Relaxed point defects in Zn4Se3S (P-43m)

Each is one defect in a periodic cell, named by the atoms that it adds and removes. Nearby atoms may have rearranged, and its site needn't be the most stable one. Unless it was free, the lattice is the bulk crystal's, which may come from another functional.

Zn in place of one S atom (S5Se18Zn25, charge -1, atomic moments summing to 0.6 μB), relaxed in r2SCAN+rVV10:
48
Lattice="-5.5724 -5.5724 5.5724 -5.5724 5.5724 5.5724 -5.5724 0 -11.1448" pbc="T T T"
Zn -6.88 1.329 -7.094
S -5.594 -0.032 -5.664
Se -8.3 -2.793 -5.646
Se -8.236 2.709 -5.613
Zn -9.433 -4.723 -4.656
Zn -6.929 -1.359 -4.261
Zn -4.282 1.345 -4.321
Zn -9.783 1.363 -4.287
Zn -12.445 -1.468 -4.237
Se -11.012 -3.017 -3.038
Se -13.812 -0.008 -2.855
Se -2.949 -0.041 -2.89
Se -11.13 2.799 -2.857
Se -8.373 -0.013 -2.829
Se -5.53 2.756 -2.772
Zn -9.854 -1.464 -1.515
Zn -6.947 1.341 -1.379
Zn -12.417 1.366 -1.419
Zn -9.778 4.174 -1.39
Zn -4.271 -1.353 -1.327
Zn -15.016 -0.959 -0.988
S -11.132 -0.076 -0.06
Se -8.398 -2.76 -0.035
S -5.6 0.044 0.032
Zn -0.358 -0.025 -0.047
Se -8.36 2.751 0.004
Zn -6.959 -1.33 1.349
Zn -9.82 1.312 1.32
Zn -12.443 -1.428 1.363
Zn -1.592 -1.364 1.436
Zn -6.947 4.158 1.44
Zn -4.318 1.475 1.461
Se -5.673 -2.806 2.785
Se -13.829 -0.069 2.827
Se -8.367 0.038 2.802
Se -11.168 2.772 2.764
Se -2.966 0.008 2.856
Se -5.513 2.987 3.008
Zn -7.205 -4.205 4.13
Zn -9.84 -1.285 4.237
Zn -12.506 1.374 4.241
Zn -6.935 1.439 4.239
Zn -4.317 -1.414 4.255
Se -8.48 -2.735 5.588
S -11.229 -0.021 5.616
S -5.617 -0.004 5.574
Se -8.5 2.718 5.605
Zn -9.862 1.284 6.996

Zn in place of one S atom (S5Se18Zn25, charge -3, atomic moments summing to 0.5 μB), loosely relaxed in r2SCAN+rVV10:
48
Lattice="-5.5724 -5.5724 5.5724 -5.5724 5.5724 5.5724 -5.5724 0 -11.1448" pbc="T T T"
Zn -6.513 -0.896 -9.34
Zn -6.929 1.385 -7.053
Zn -9.823 -1.429 -6.854
S -5.622 -0.061 -5.698
Se -8.256 2.719 -5.555
Se -8.486 -2.907 -5.483
Zn -10.129 -5.035 -4.621
Zn -4.325 1.334 -4.371
Zn -6.992 -1.402 -4.325
Zn -9.804 1.369 -4.255
Zn -12.457 -1.397 -4.214
Se -2.92 0.031 -2.955
Se -11.072 -2.853 -2.888
Se -5.591 -2.779 -2.818
Se -8.36 -0.012 -2.82
Se -11.114 2.673 -2.668
Zn -9.889 -1.355 -1.433
Zn -4.138 -1.398 -1.392
Zn -6.916 1.332 -1.402
Zn -9.707 4.155 -1.357
Zn -12.588 1.356 -1.298
Zn -15.144 -1.044 -1.062
S -5.561 -0.028 -0.079
Se -8.403 -2.737 -0.037
S -11.179 -0.031 0.028
Se -8.304 2.729 0.033
Zn -6.938 -1.309 1.316
Zn -9.817 1.334 1.349
Zn -4.251 1.34 1.323
Zn -12.516 -1.378 1.424
Zn -6.893 4.196 1.437
Se -5.61 -2.738 2.719
Se -11.103 -2.794 2.79
Se -13.922 0.001 2.809
Se -8.353 0.035 2.795
Se -5.465 2.814 2.803
Se -2.936 -0.004 2.876
Zn -7.002 -4.163 4.155
Zn -9.813 -1.29 4.249
Zn -12.525 1.368 4.214
Zn -6.918 1.473 4.217
Zn -6.2 5.066 5.099
Se -8.419 -2.733 5.555
S -11.19 0.025 5.594
S -5.602 0.011 5.557
Se -8.31 2.855 5.633
Zn -9.759 1.388 6.897
Se -8.289 0.005 8.281

Zn in place of one Se atom (S6Se17Zn25, charge +4), relaxed in r2SCAN+rVV10:
48
Lattice="-5.5724 -5.5724 5.5724 -5.5724 5.5724 5.5724 -5.5724 0 -11.1448" pbc="T T T"
Se -8.329 0.002 -8.339
Zn -7.169 1.056 -6.501
S -11.137 -5.557 -5.576
S -11.073 0.103 -5.595
Se -8.307 -2.712 -5.544
S -5.514 -0.034 -5.486
Se -8.316 2.847 -5.511
Zn -9.379 -4.52 -4.496
Zn -4.203 1.386 -4.152
Zn -12.461 3.982 -4.182
Zn -6.843 -1.381 -4.09
Zn -9.75 1.399 -4.147
Se -8.359 -0.014 -2.795
Se -2.793 -0.013 -2.786
Se -13.893 0.064 -2.723
Se -11.075 2.785 -2.717
Se -5.565 2.765 -2.736
Zn -6.892 -4.151 -1.324
Zn -4.208 -1.317 -1.32
Zn -12.425 1.403 -1.304
Zn -6.954 1.368 -1.342
Zn -9.757 4.211 -1.292
Zn -9.53 -1.033 -1.019
Se -8.382 -2.803 0.02
S -5.591 0.006 -0.012
Se -8.342 2.782 0.021
S -11.162 0.051 0.092
Zn -1.538 1.201 1.174
Zn -6.955 -1.326 1.327
Zn -6.955 4.263 1.31
Zn -9.748 1.414 1.418
Zn -4.407 1.383 1.358
Zn -12.435 -1.335 1.464
Se -5.513 -2.711 2.71
Se -8.326 0.004 2.804
Se -5.621 2.838 2.766
Se -13.906 0.011 2.876
Se -11.089 2.789 2.858
Zn -6.895 -4.164 3.944
Zn -4.061 4.037 4.041
Zn -9.973 -1.153 4.075
Zn -6.933 1.4 4.181
Zn -4.363 -1.484 4.363
Se -8.328 -2.753 5.541
S -11.143 0.048 5.614
Se -8.352 2.782 5.556
Zn -7.188 -0.922 6.62
Zn -9.757 1.372 6.919

Zn in place of one Se atom (S6Se17Zn25, charge -2), relaxed in r2SCAN+rVV10:
48
Lattice="-5.5724 -5.5724 5.5724 -5.5724 5.5724 5.5724 -5.5724 0 -11.1448" pbc="T T T"
Se -8.21 0.111 -8.334
Zn -6.286 1.638 -6.661
Se -8.482 -2.802 -5.569
Se -8.301 2.742 -5.579
S -5.535 -0.16 -5.402
Zn -9.962 -4.48 -4.315
Zn -7.083 -1.403 -4.151
Zn -4.141 1.326 -4.208
Zn -9.739 1.361 -4.223
Zn -12.081 -1.052 -4.045
Zn -11.259 -3.014 -3.17
Se -5.62 -2.81 -2.763
Se -2.743 -0.017 -2.765
Se -5.575 2.719 -2.788
Se -11.176 2.77 -2.817
Se -8.545 -0.119 -2.704
Zn -10.625 -1.549 -1.43
Zn -4.237 -1.369 -1.381
Zn -7.002 1.251 -1.423
Zn -12.609 1.431 -1.355
Zn -7.018 -4.211 -1.327
Zn -9.834 4.168 -1.347
Se -8.478 -2.741 -0.074
S -5.58 -0.028 -0.027
Se -8.363 2.737 -0.011
S -11.29 0.102 0.081
Zn -6.993 -1.397 1.293
Zn -1.382 -1.328 1.339
Zn -4.114 1.287 1.281
Zn -6.933 4.205 1.318
Zn -12.534 -1.377 1.405
Zn -9.819 1.357 1.37
Se -5.557 2.724 2.644
Se -5.602 -2.743 2.78
Se -13.961 -0.056 2.81
Se -8.399 -0.026 2.774
Zn -4.148 -1.266 4.128
Zn -6.972 1.426 4.125
Zn -4.118 4.067 4.073
Zn -6.906 -4.196 4.271
Zn -9.779 -1.443 4.25
S -5.515 0.173 5.402
S -5.577 5.333 5.352
S -11.174 -0.01 5.537
Se -8.263 -2.722 5.637
Se -8.4 2.773 5.56
Zn -9.864 1.368 6.924
Se -8.39 0.048 8.296

Zn in place of one Se atom (S6Se17Zn25, charge -4), relaxed in r2SCAN+rVV10:
48
Lattice="-5.5724 -5.5724 5.5724 -5.5724 5.5724 5.5724 -5.5724 0 -11.1448" pbc="T T T"
Zn -6.361 1.808 -6.682
Se -8.345 -2.777 -5.566
Se -8.41 2.78 -5.551
S -5.503 -0.092 -5.481
Zn -6.987 -1.319 -4.194
Zn -9.74 1.358 -4.169
Zn -9.756 -3.825 -3.75
Zn -11.904 -1.05 -3.739
Zn -12.086 -3.408 -3.452
Se -5.602 -2.811 -2.768
Se -2.76 -0.037 -2.782
Se -11.182 2.78 -2.788
Se -8.412 -0.062 -2.725
Zn -10.419 -2.079 -2.084
Zn -6.933 1.323 -1.471
Zn -4.234 -1.382 -1.38
Zn -9.792 4.207 -1.383
Zn -12.524 1.351 -1.301
Se -8.399 -2.745 -0.082
S -11.137 0.021 -0.022
S -5.606 -0.041 -0.046
Se -8.343 2.749 -0.028
Zn -9.687 -4.221 1.31
Zn -6.994 -1.41 1.316
Zn -12.497 -1.32 1.256
Zn -1.366 -1.306 1.344
Zn -9.862 1.348 1.314
Zn -4.184 1.267 1.278
Zn -6.927 4.193 1.32
Se -11.138 -2.811 2.688
Se -5.564 2.742 2.694
Se -5.66 -2.787 2.82
Se -13.862 -0.059 2.811
Se -8.392 0.015 2.761
Se -2.833 -0.039 2.786
Zn -9.801 -1.433 4.176
Zn -4.224 -1.376 4.225
Zn -6.947 1.386 4.166
Zn -4.22 4.18 4.176
Zn -6.944 -4.258 4.317
Zn -12.533 1.334 4.285
S -5.545 0.12 5.486
S -5.556 5.478 5.512
Se -8.385 -2.771 5.577
S -11.124 -0.019 5.573
Se -8.387 2.769 5.565
Zn -9.84 1.388 6.976
Se -8.415 0.062 8.351

Zn in place of one Se atom (S6Se17Zn25, charge +3, atomic moments summing to 0.5 μB), relaxed in r2SCAN+rVV10:
48
Lattice="-5.5724 -5.5724 5.5724 -5.5724 5.5724 5.5724 -5.5724 0 -11.1448" pbc="T T T"
Zn -7.13 1.118 -6.625
Se -8.339 -2.734 -5.567
S -11.089 0.052 -5.602
S -5.543 -0.029 -5.525
Se -8.332 2.835 -5.54
Zn -9.568 -4.382 -4.388
Zn -9.786 1.398 -4.181
Zn -4.232 1.382 -4.172
Zn -6.881 -1.384 -4.136
Zn -12.237 -3.922 -3.952
Se -8.377 -0.007 -2.807
Se -2.802 -0.008 -2.803
Se -11.12 2.804 -2.763
Se -5.542 -2.781 -2.738
Se -13.888 0.017 -2.749
Se -5.573 2.782 -2.743
Zn -4.207 -1.329 -1.335
Zn -12.454 1.397 -1.34
Zn -6.95 1.36 -1.349
Zn -9.772 4.199 -1.321
Zn -9.541 -1.055 -1.038
Se -8.381 -2.819 0.006
S -5.601 -0.013 -0.014
S -0.031 -0.004 -0.023
Se -8.359 2.773 0.012
S -11.174 0.044 0.064
Zn -6.94 -1.366 1.34
Zn -4.349 1.363 1.332
Zn -6.952 4.228 1.331
Zn -12.467 -1.334 1.435
Zn -9.764 1.392 1.416
Se -5.528 -2.76 2.743
Se -2.752 0.021 2.725
Se -13.939 0.021 2.842
Se -8.335 -0.017 2.794
Se -5.595 2.807 2.774
Zn -6.905 -4.216 4.05
Zn -4.161 4.14 4.133
Zn -9.872 -1.249 4.158
Zn -12.464 1.385 4.234
Zn -6.94 1.376 4.187
Zn -4.274 -1.408 4.255
Se -8.322 -2.831 5.56
S -11.144 0.011 5.602
Se -8.366 2.767 5.553
Zn -7.094 -1.083 6.696
Zn -9.765 1.349 6.919
Zn -6.912 4.08 6.902

Zn in place of one Se atom (S6Se17Zn25, charge -3, atomic moments summing to 0.5 μB), loosely relaxed in r2SCAN+rVV10:
48
Lattice="-5.5724 -5.5724 5.5724 -5.5724 5.5724 5.5724 -5.5724 0 -11.1448" pbc="T T T"
Se -8.29 0.058 -8.357
Zn -6.28 1.774 -6.546
Se -8.427 -2.773 -5.555
Se -8.373 2.761 -5.531
S -5.509 -0.134 -5.419
Zn -9.917 -4.272 -4.217
Zn -9.752 1.354 -4.175
Zn -7.034 -1.364 -4.15
Zn -11.947 -1.013 -3.848
Zn -11.725 -3.263 -3.245
Se -2.74 -0.026 -2.767
Se -5.57 2.747 -2.837
Se -11.187 2.777 -2.788
Se -8.479 -0.094 -2.701
Zn -10.619 -1.668 -1.736
Zn -4.23 -1.381 -1.389
Zn -6.948 1.277 -1.447
Zn -9.812 4.196 -1.369
Zn -6.988 -4.22 -1.316
Zn -12.583 1.402 -1.316
Se -8.442 -2.745 -0.097
S -11.218 0.043 0.007
S -5.583 -0.044 -0.037
Se -8.352 2.739 -0.035
Zn -9.684 -4.226 1.345
Zn -6.99 -1.418 1.292
Zn -12.529 -1.333 1.345
Zn -1.367 -1.311 1.339
Zn -9.831 1.338 1.324
Zn -4.142 1.278 1.265
Zn -6.933 4.193 1.316
Se -5.564 2.722 2.665
Se -5.626 -2.765 2.796
Se -13.937 -0.025 2.8
Se -8.398 -0.021 2.757
Se -11.173 2.75 2.797
Zn -4.172 -1.309 4.14
Zn -6.964 1.386 4.142
Zn -4.145 4.1 4.099
Zn -9.773 -1.458 4.232
Zn -6.916 -4.221 4.3
S -5.523 0.134 5.447
S -5.542 5.385 5.406
S -11.156 -0.022 5.546
Se -8.288 -2.739 5.638
Se -8.384 2.771 5.557
Zn -9.867 1.379 6.932
Se -8.413 0.073 8.318

Se in place of one Zn atom (S12Se37Zn47, charge +2), relaxed in r2SCAN+rVV10:
96
Lattice="5.5724 11.1448 5.5724 5.5724 5.5724 -11.1448 -5.5724 11.1448 -5.5724" pbc="T T T"
Se 1.371 18.119 -15.342
Zn 4.179 12.506 -12.521
Zn 1.249 15.306 -12.461
Zn 4.278 18.165 -12.433
S 0.01 11.144 -11.151
Se 2.773 13.952 -11.161
S 5.557 11.174 -11.148
S -0.011 16.708 -11.117
Se 2.774 19.5 -11.116
Zn 4.149 9.846 -9.868
Zn 1.348 12.497 -9.806
Zn 6.913 12.543 -9.79
Zn -1.381 15.336 -9.775
Zn 4.209 15.366 -9.788
Zn 1.347 18.065 -9.754
Zn 4.221 20.945 -9.768
Se 2.783 11.145 -8.358
Se 8.344 11.16 -8.371
Se 5.553 13.935 -8.359
Se 2.786 16.709 -8.359
Se 8.326 16.693 -8.39
Se 5.568 19.498 -8.36
Se 2.777 22.291 -8.359
Se 5.554 25.05 -8.37
Se 5.522 8.438 -8.276
Se -0.008 13.922 -8.346
Zn -1.305 12.394 -6.993
Zn 9.711 18.08 -6.988
Zn 4.156 6.828 -6.882
Zn 1.365 9.761 -6.946
Zn 4.216 12.505 -6.926
Zn 1.367 15.354 -6.933
Zn 6.907 15.362 -6.926
Zn 4.218 18.068 -6.928
Zn 1.359 20.929 -6.933
Zn 6.922 20.928 -6.943
Zn 4.201 23.626 -6.916
Zn 7.003 9.872 -6.84
S -0.006 5.575 -5.563
Se 2.8 8.346 -5.579
S 0.022 11.133 -5.577
S 5.555 11.146 -5.561
Se 2.788 13.929 -5.578
Se 8.325 13.9 -5.595
Se -2.715 13.997 -5.611
S 0.008 16.715 -5.586
S 5.562 16.711 -5.571
Se 2.793 19.504 -5.582
Se 8.342 19.489 -5.572
Zn -1.311 9.722 -4.313
Zn 1.342 6.924 -4.22
Zn 4.211 9.78 -4.204
Zn 1.393 12.488 -4.223
Zn 6.911 12.504 -4.196
Zn 9.715 15.281 -4.195
Zn 4.212 15.358 -4.212
Zn 1.379 18.073 -4.233
Zn 6.897 18.066 -4.217
Zn 4.228 20.927 -4.242
Zn -1.267 15.44 -4.135
Se 2.777 5.568 -2.774
Se -0.019 8.366 -2.787
Se 5.561 8.355 -2.781
Se 2.789 11.138 -2.782
Se 0.027 13.92 -2.796
Se 5.564 13.932 -2.78
Se 2.785 16.718 -2.792
Se 8.339 16.701 -2.798
Se -0.022 19.47 -2.822
Se 5.568 19.506 -2.792
Se 2.772 22.273 -2.811
Se -2.732 11.107 -2.735
Zn 1.251 4.27 -1.415
Zn 1.356 9.791 -1.365
Zn 4.219 12.498 -1.352
Zn 1.372 15.371 -1.354
Zn -1.351 18.068 -1.351
Zn 4.231 18.056 -1.373
Zn 1.38 20.85 -1.434
Zn 4.213 6.933 -1.347
Zn 6.904 15.358 -1.346
Se 2.776 8.36 -0.012
S -0.01 11.142 -0.01
S 5.572 11.137 -0.008
Se 2.783 13.928 -0.007
Se 8.354 13.934 -0.007
S -0.006 16.708 -0.005
Se 2.776 19.476 -0.016
Zn 4.216 9.787 1.336
Zn 1.346 12.515 1.343
Zn 6.925 12.496 1.324
Zn 4.203 15.354 1.347
Zn 1.352 18.049 1.352
Se 5.558 13.907 2.774
Se 2.78 16.708 2.778
S 5.448 10.997 5.442

One Zn vacancy (S12Se36Zn47, charge -2), relaxed in r2SCAN+rVV10:
95
Lattice="5.5724 11.1448 5.5724 5.5724 5.5724 -11.1448 -5.5724 11.1448 -5.5724" pbc="T T T"
Se 2.676 16.869 -14.034
Se 0.011 13.977 -13.93
Se 2.797 22.282 -13.918
Zn 1.431 15.468 -12.572
Zn 4.151 18.01 -12.557
Zn 4.236 12.509 -12.476
Se 2.783 13.961 -11.161
S 0.006 16.754 -11.162
Se 2.799 19.535 -11.162
Se 2.822 8.372 -11.141
S 5.578 11.142 -11.131
S 0.015 11.163 -11.138
Se -2.777 13.948 -11.133
S 5.569 16.731 -11.144
Zn 1.374 12.535 -9.777
Zn 6.935 12.478 -9.771
Zn -1.332 15.408 -9.796
Zn 4.218 15.368 -9.796
Zn 1.372 18.102 -9.825
Zn 4.219 20.937 -9.792
Zn 4.295 9.731 -9.7
Se 2.814 5.587 -8.353
Se 5.704 8.278 -8.449
Se 2.791 11.151 -8.358
Se -0.007 13.948 -8.354
Se 5.573 13.938 -8.357
Se 2.792 16.739 -8.362
Se 0.009 19.513 -8.354
Se 0.013 8.378 -8.35
Se -2.783 11.164 -8.331
Se 5.588 19.516 -8.35
Se 2.803 22.307 -8.344
Zn 4.288 7.033 -7.001
Zn 6.849 9.756 -6.978
Zn 1.346 9.834 -6.897
Zn 4.213 12.501 -6.92
Zn -1.429 12.605 -6.853
Zn 1.361 15.37 -6.934
Zn 6.941 15.36 -6.931
Zn 4.229 18.079 -6.924
Zn 1.36 20.945 -6.925
Zn 6.962 20.939 -6.911
Zn 4.25 23.687 -6.93
S 0.002 5.593 -5.562
Se -2.783 8.405 -5.561
Se 2.789 8.374 -5.575
S -0.021 11.179 -5.561
S 5.567 11.161 -5.553
Se 2.786 13.94 -5.558
Se 8.368 13.943 -5.56
S 0.014 16.73 -5.574
S 5.59 16.729 -5.564
Se 2.799 19.519 -5.564
S -5.54 11.191 -5.546
Se -2.882 13.846 -5.438
Zn -1.409 15.323 -4.292
Zn 9.848 15.432 -4.279
Zn 1.357 6.965 -4.199
Zn 4.208 9.797 -4.208
Zn 1.318 12.526 -4.197
Zn 6.941 12.506 -4.217
Zn 4.222 15.372 -4.213
Zn 1.356 18.08 -4.21
Zn 6.97 18.095 -4.208
Zn 4.22 20.971 -4.191
Zn -1.434 9.898 -4.135
Se 0.003 2.8 -2.756
Se -2.78 5.598 -2.784
Se 2.78 5.582 -2.779
Se -0.023 8.389 -2.787
Se 2.78 11.165 -2.776
Se 5.583 13.944 -2.775
Se -0.02 13.957 -2.769
Se 2.799 16.734 -2.773
Se 0.012 19.515 -2.781
Zn 4.218 6.929 -1.353
Zn 1.343 9.794 -1.35
Zn 1.353 15.363 -1.357
Zn 6.952 15.396 -1.351
Zn -1.359 18.081 -1.36
Zn 1.436 4.161 -1.271
Zn 4.223 12.504 -1.345
Zn 4.213 18.115 -1.327
Zn 1.296 21.001 -1.303
Se 2.78 8.365 0.006
S 5.579 11.155 0.016
Se 2.795 13.942 0.012
S 0.01 16.736 0.009
Zn 4.212 9.788 1.367
Zn 1.355 12.497 1.353
Zn 6.934 12.521 1.393
Zn 4.233 15.366 1.382
Zn 1.361 18.122 1.359
Se 2.784 11.155 2.785
Zn 4.267 12.446 4.261
